Relaxed surfaces of N3MoTi2 (R-3m)

Miller indices refer to the conventional cell with roughly a = 3.0 Å, c = 46.4 Å. A slab's termination, or an adsorbate's site, needn't be the most stable one. Unless it was free, the lattice is the bulk crystal's, which may come from another functional.

A (0 1 -1 14) slab (12 Mo, 36 N and 24 Ti atoms), relaxed in r2SCAN:
72
Lattice="2.9582 0 0 0 19.4214 0 0 0 25.7585" pbc="T T F"
N 1.479 7.406 7.338
Ti 0 8.874 7.639
N 1.479 10.373 7.564
N 1.479 13.396 7.667
Mo 0 5.897 7.756
Ti 0 11.892 7.782
N 1.479 16.475 7.819
Ti 0 14.929 7.908
N 1.479 0.067 8.141
N 0 3.667 8.141
Ti 0 17.91 8.119
Mo 0 1.536 8.485
Mo 1.479 4.121 9.525
Ti 1.479 7.223 9.524
N 0 8.737 9.63
N 0 5.666 9.739
N 0 11.799 9.729
Ti 1.479 10.269 9.763
Ti 1.479 13.33 9.856
N 0 14.813 9.881
N 1.479 2.018 10.039
Ti 1.479 16.266 9.978
N 0 17.87 10.125
Mo 1.479 19.372 10.324
Mo 0 2.628 11.516
N 1.479 4.13 11.665
N 1.479 7.195 11.749
Ti 0 5.78 11.769
Ti 0 8.693 11.808
Ti 0 11.702 11.823
N 0 0.491 11.923
N 1.479 10.198 11.858
N 1.479 13.216 11.948
Ti 0 14.674 11.929
N 1.479 16.282 12.13
Mo 0 17.79 12.281
Mo 1.479 1.048 13.477
N 0 2.557 13.629
Ti 1.479 4.164 13.83
N 0 5.622 13.81
N 1.479 18.347 13.836
Ti 1.479 7.136 13.935
N 0 8.64 13.9
Ti 1.479 10.145 13.95
N 0 11.643 14.009
Ti 1.479 13.058 13.989
N 0 14.708 14.093
Mo 1.479 16.21 14.243
Mo 0 18.887 15.435
N 1.479 0.968 15.633
N 0 16.82 15.719
Ti 0 2.572 15.78
N 1.479 4.026 15.877
Ti 0 5.508 15.903
N 1.479 7.039 16.03
Ti 0 8.569 15.995
N 1.479 13.172 16.02
N 1.479 10.101 16.128
Ti 0 11.615 16.234
Mo 0 14.717 16.233
Mo 1.479 17.302 17.273
Ti 1.479 0.928 17.639
N 1.479 15.171 17.618
N 0 18.771 17.617
N 0 2.363 17.939
Ti 1.479 3.909 17.851
Ti 1.479 6.946 17.977
Mo 1.479 12.941 18.003
N 0 5.442 18.091
Ti 1.479 9.964 18.12
N 0 8.465 18.194
N 0 11.432 18.421

A (0 1 -1 11) slab (10 Mo, 30 N and 20 Ti atoms), relaxed in r2SCAN with the first 20 atoms held:
60
Lattice="2.9582 0 0 1.4791 17.9582 0 0 0 24.8958" pbc="T T F"
N 1.479 6.969 10.625
Ti 2.958 8.49 10.556
Ti 2.958 5.448 10.694
N 1.479 3.97 10.789
N 1.479 0.921 10.921
Ti 2.958 2.545 10.916
Mo 1.479 17.368 10.996
N 1.479 15.278 11.717
Mo 1.479 13.188 12.438
Ti 1.479 10.053 12.518
N 2.958 11.677 12.513
N 2.958 8.628 12.645
Ti 1.479 7.149 12.74
N 2.958 5.629 12.809
Ti 1.479 4.108 12.877
N 2.958 2.63 12.972
Ti 1.479 1.205 13.099
N 1.479 17.539 13.104
Mo 2.958 16.028 13.179
N 2.958 13.938 13.9
N 1.479 17.792 7.701
N 2.958 14.349 8.078
N 2.958 11.345 8.186
Ti 1.479 12.789 8.28
Mo 1.479 15.847 8.268
N 2.958 8.316 8.378
N 2.958 5.318 8.524
Ti 1.479 9.836 8.46
Ti 1.479 6.837 8.626
Mo 1.479 0.678 8.813
N 2.958 2.291 8.769
Ti 1.479 3.857 8.779
N 2.958 16.528 9.697
N 1.479 12.989 10.279
Mo 2.958 14.506 10.266
Ti 2.958 11.399 10.363
N 1.479 9.962 10.455
N 1.479 10.353 14.606
Mo 2.958 11.879 14.599
Ti 2.958 8.752 14.821
Ti 2.958 5.794 14.933
N 1.479 7.296 14.858
N 1.479 4.27 15.019
Ti 2.958 2.751 15.08
N 1.479 1.27 15.17
Mo 1.479 14.666 15.313
N 2.958 16.184 15.33
Ti 1.479 17.784 15.252
N 1.479 12.519 16.059
Mo 1.479 10.421 16.622
Ti 1.479 7.387 16.875
Ti 1.479 4.381 17.011
N 2.958 8.902 17.003
N 2.958 5.903 17.102
Ti 1.479 1.385 17.165
N 2.958 2.907 17.253
Mo 2.958 13.364 17.325
Ti 2.958 16.38 17.32
N 1.479 17.835 17.428
N 1.479 14.846 17.504

A (01-18) slab (10 Mo, 30 N and 20 Ti atoms), relaxed in r2SCAN:
60
Lattice="2.9582 0 0 0 16.7609 0 0 0 26.7615" pbc="T T F"
N 1.479 11.071 7.398
Mo 0 12.454 7.719
Ti 0 9.775 7.955
N 1.479 8.235 8.122
Ti 0 6.78 8.523
N 1.479 5.276 8.618
N 1.479 13.55 8.901
N 1.479 2.339 9.144
Ti 0 3.839 9.057
Ti 0 0.931 9.578
N 1.479 16.148 9.723
Mo 1.479 11.65 9.787
N 0 10.117 9.984
Mo 0 14.648 10.038
Ti 1.479 8.564 10.227
N 0 7.156 10.477
Ti 1.479 5.721 10.757
N 0 4.216 11.015
N 0 12.548 11.167
Ti 1.479 2.712 11.298
N 0 1.257 11.571
Ti 1.479 16.595 11.811
Mo 0 10.586 12.1
N 0 15.025 12.123
N 1.479 9.091 12.314
Mo 1.479 13.513 12.384
Ti 0 7.49 12.505
N 1.479 6.104 12.849
Ti 0 4.632 13.128
N 1.479 3.159 13.381
N 1.479 11.54 13.381
Ti 0 1.687 13.634
N 1.479 0.214 13.913
Ti 0 15.589 14.256
Mo 1.479 9.567 14.377
N 1.479 13.989 14.447
N 0 8.055 14.639
Mo 0 12.494 14.662
Ti 1.479 6.485 14.951
N 0 5.062 15.19
Ti 1.479 3.607 15.463
N 0 10.532 15.594
N 0 2.103 15.747
Ti 1.479 0.598 16.005
N 0 15.924 16.285
Ti 1.479 14.516 16.535
Mo 0 8.432 16.723
N 0 12.962 16.778
N 1.479 6.931 17.039
Mo 1.479 11.43 16.974
Ti 0 5.387 17.183
N 1.479 3.98 17.617
Ti 0 2.48 17.704
N 1.479 9.53 17.86
N 1.479 1.043 18.143
Ti 0 16.3 18.239
N 1.479 14.845 18.639
Ti 0 13.305 18.807
Mo 0 10.626 19.042
N 1.479 12.009 19.363

A (0 1 -1 11) slab (20 Mo, 60 N and 40 Ti atoms), relaxed in r2SCAN:
120
Lattice="5.9164 0 0 1.4791 17.9582 0 0 0 25.6172" pbc="T T F"
N 1.479 17.867 7.797
N 2.961 11.377 8.137
N 5.914 11.376 8.138
N 2.928 14.38 8.092
N 5.947 14.381 8.091
N 2.958 8.324 8.323
N 5.917 8.324 8.325
Ti 1.479 12.835 8.258
Ti 4.438 12.833 8.261
Mo 4.437 15.817 8.349
Mo 1.48 15.892 8.274
Ti 1.479 9.85 8.402
Ti 4.438 9.85 8.4
N 2.958 5.314 8.501
N 5.917 5.319 8.517
Ti 1.482 6.837 8.589
Ti 4.434 6.839 8.589
N 2.957 2.218 8.722
N 5.916 2.376 8.73
Ti 1.478 3.853 8.77
Ti 4.439 3.853 8.771
Mo 1.438 0.727 8.949
Mo 4.476 0.728 8.946
N 2.969 16.595 9.711
N 5.901 16.598 9.705
Ti 2.961 11.414 10.305
Ti 5.914 11.417 10.314
N 1.48 13.016 10.255
N 4.437 13.023 10.252
Mo 2.942 14.542 10.285
Mo 5.933 14.543 10.282
N 1.479 9.967 10.385
N 4.438 9.967 10.385
Ti 2.959 8.493 10.493
Ti 5.916 8.491 10.49
N 1.479 6.971 10.579
N 4.438 6.97 10.578
Ti 2.958 5.446 10.685
Ti 5.916 5.437 10.685
Ti 5.918 2.504 10.849
N 1.476 3.959 10.791
N 4.44 3.957 10.791
Ti 2.957 2.528 10.871
N 1.478 0.913 11.039
N 4.439 0.915 11.037
Mo 1.475 17.34 11.091
Mo 4.439 17.377 11.074
N 1.47 15.256 11.777
N 4.444 15.288 11.768
Ti 1.483 10.042 12.438
Ti 4.435 10.043 12.438
N 2.962 11.679 12.428
N 5.912 11.669 12.434
Mo 1.479 13.184 12.41
Mo 4.438 13.201 12.393
N 2.958 8.626 12.618
N 5.917 8.628 12.618
Ti 1.48 7.131 12.706
Ti 4.437 7.132 12.705
N 2.959 5.627 12.807
N 5.916 5.631 12.81
Ti 1.478 4.127 12.911
Ti 4.438 4.126 12.912
N 2.958 2.63 12.999
N 5.917 2.632 12.999
Ti 1.475 1.216 13.179
Ti 4.44 1.215 13.179
Mo 2.959 16.032 13.207
Mo 5.916 16.015 13.224
N 1.475 17.537 13.189
N 4.441 17.547 13.183
N 5.91 13.928 13.849
N 2.968 13.96 13.84
Mo 5.914 11.839 14.543
Mo 2.962 11.876 14.527
N 1.48 10.344 14.579
N 4.436 10.343 14.58
Ti 5.918 8.73 14.746
N 1.482 7.299 14.827
N 4.434 7.3 14.827
Ti 2.956 8.754 14.768
Ti 2.958 5.821 14.932
Ti 5.917 5.812 14.932
N 1.479 4.287 15.039
N 4.437 4.288 15.039
Ti 2.959 2.767 15.127
Ti 5.915 2.764 15.124
N 1.48 1.291 15.232
N 4.436 1.291 15.232
Mo 1.495 14.674 15.332
Mo 4.421 14.673 15.335
Ti 1.476 17.802 15.312
Ti 4.439 17.799 15.303
N 2.957 16.2 15.362
N 5.916 16.193 15.366
N 1.468 12.621 15.906
N 4.453 12.618 15.912
Mo 1.52 10.531 16.668
Mo 4.399 10.53 16.671
Ti 1.48 7.405 16.847
Ti 4.435 7.405 16.847
N 2.959 8.882 16.887
N 5.917 9.04 16.896
Ti 1.476 4.421 17.028
Ti 4.44 4.419 17.028
N 2.958 5.939 17.1
N 5.916 5.944 17.116
Ti 1.479 1.408 17.216
Ti 4.437 1.408 17.217
N 2.958 2.934 17.292
N 5.916 2.933 17.294
Mo 2.957 13.324 17.344
Mo 5.917 13.399 17.268
Ti 2.958 16.381 17.36
Ti 5.916 16.383 17.356
N 1.509 14.836 17.525
N 4.407 14.835 17.526
N 1.476 17.839 17.48
N 4.44 17.84 17.479
N 2.958 11.349 17.82

A (0001) slab (4 Mo, 12 N and 8 Ti atoms), relaxed in r2SCAN:
24
Lattice="2.9582 0 0 0 5.1238 0 0 0 30.0055" pbc="T T F"
N 0 0.031 7.622
Mo 0 1.621 8.749
Mo 1.479 4.317 8.724
N 1.479 2.578 10.006
N 0 5.11 10.103
Ti 0 3.405 11.341
Ti 1.479 0.871 11.365
N 0 1.712 12.527
N 1.479 4.269 12.521
Ti 0 0.004 13.75
Ti 1.479 2.556 13.753
N 1.479 0.854 15.003
N 0 3.416 15.003
Ti 0 1.703 16.256
Ti 1.479 4.276 16.253
N 1.479 2.563 17.485
N 0 5.12 17.479
Ti 1.479 0.837 18.641
Ti 0 3.426 18.664
N 0 1.722 19.903
N 1.479 4.254 20
Mo 0 0.087 21.256
Mo 1.479 2.515 21.281
N 0 1.677 22.384
